Relaxed point defects in LuGe2 (Cmmm)

Each is one defect in a periodic cell, named by the atoms that it adds and removes. Nearby atoms may have rearranged, and its site needn't be the most stable one. Unless it was free, the lattice is the bulk crystal's, which may come from another functional.

One Lu vacancy (Ge36Lu17), relaxed in r2SCAN:
53
Lattice="-5.798 -7.8957 0 0 -15.7914 0 0 0 11.8323" pbc="T T T"
Lu -1.852 -18.037 0
Ge -4.02 -16.153 0
Lu -1.905 -13.566 0
Lu -3.946 -10.141 0
Ge -1.778 -8.258 0
Lu -3.893 -5.671 0
Lu 0 -5.668 0
Ge 0 -0.005 0
Ge -3.899 -18.852 1.834
Ge -1.899 -10.957 1.834
Ge -3.83 -12.655 1.947
Ge 0 -12.532 1.92
Ge -1.967 -4.759 1.947
Ge -1.914 -15.781 1.979
Ge -3.884 -7.885 1.979
Ge 0 -7.818 1.962
Ge 0 -3.205 1.986
Lu -1.945 -18.04 3.919
Ge -3.861 -15.779 3.934
Lu -1.915 -13.54 3.939
Lu -3.853 -10.145 3.919
Lu 0 -10.123 3.921
Ge -1.937 -7.883 3.934
Lu -3.883 -5.645 3.939
Ge 0 -0.001 3.909
Lu 0 -5.633 3.962
Ge -3.87 -18.919 5.916
Ge -1.922 -15.797 5.916
Ge -3.859 -12.649 5.916
Ge 0 -12.635 5.916
Ge -1.928 -11.023 5.916
Ge -3.876 -7.901 5.916
Ge 0 -7.907 5.916
Ge -1.939 -4.753 5.916
Ge 0 -3.125 5.916
Lu -1.945 -18.04 7.913
Ge -3.861 -15.779 7.899
Lu -1.915 -13.54 7.894
Lu -3.853 -10.145 7.913
Lu 0 -10.123 7.911
Ge -1.937 -7.883 7.899
Lu -3.883 -5.645 7.894
Lu 0 -5.633 7.871
Ge 0 -0.001 7.923
Ge 0 -3.205 9.846
Ge -1.914 -15.781 9.854
Ge -3.83 -12.655 9.885
Ge 0 -12.532 9.913
Ge -3.884 -7.885 9.854
Ge 0 -7.818 9.87
Ge -1.967 -4.759 9.885
Ge -3.899 -18.852 9.998
Ge -1.899 -10.957 9.998

One Ge vacancy (Ge35Lu18), relaxed in r2SCAN:
53
Lattice="-5.798 -7.8957 0 0 -15.7914 0 0 0 11.8323" pbc="T T T"
Lu -2.007 -17.992 0
Ge -3.906 -15.791 0
Lu -2.007 -13.591 0
Lu 0 -10.153 0
Lu -3.791 -10.096 0
Ge -1.892 -7.896 0
Lu -3.791 -5.695 0
Lu 0 -5.638 0
Ge 0 -12.776 1.928
Ge 0 -3.016 1.928
Ge -3.894 -18.985 1.971
Ge -1.936 -15.791 1.994
Ge -3.894 -12.597 1.971
Ge -1.904 -11.09 1.971
Ge -3.862 -7.896 1.994
Ge 0 -7.896 1.962
Ge -1.904 -4.702 1.971
Lu -1.94 -18.029 3.94
Ge -3.842 -15.791 3.867
Lu -1.94 -13.554 3.94
Lu -3.858 -10.134 3.94
Lu 0 -10.119 3.943
Ge -1.956 -7.896 3.867
Lu -3.858 -5.658 3.94
Lu 0 -5.672 3.943
Ge 0 0 3.969
Ge -3.871 -18.936 5.916
Ge -1.978 -15.791 5.916
Ge 0 -12.655 5.916
Ge -3.871 -12.646 5.916
Ge -1.927 -11.041 5.916
Ge -3.82 -7.896 5.916
Ge 0 -7.896 5.916
Ge -1.927 -4.751 5.916
Ge 0 -3.136 5.916
Lu -1.94 -18.029 7.892
Lu -1.94 -13.554 7.892
Lu -3.858 -10.134 7.892
Lu 0 -10.119 7.889
Lu -3.858 -5.658 7.892
Lu 0 -5.672 7.889
Ge 0 0 7.863
Ge -3.842 -15.791 7.965
Ge -1.956 -7.896 7.965
Ge -1.936 -15.791 9.838
Ge -3.862 -7.896 9.838
Ge -3.894 -18.985 9.862
Ge 0 -12.776 9.904
Ge -3.894 -12.597 9.862
Ge -1.904 -11.09 9.862
Ge 0 -7.896 9.871
Ge -1.904 -4.702 9.862
Ge 0 -3.016 9.904
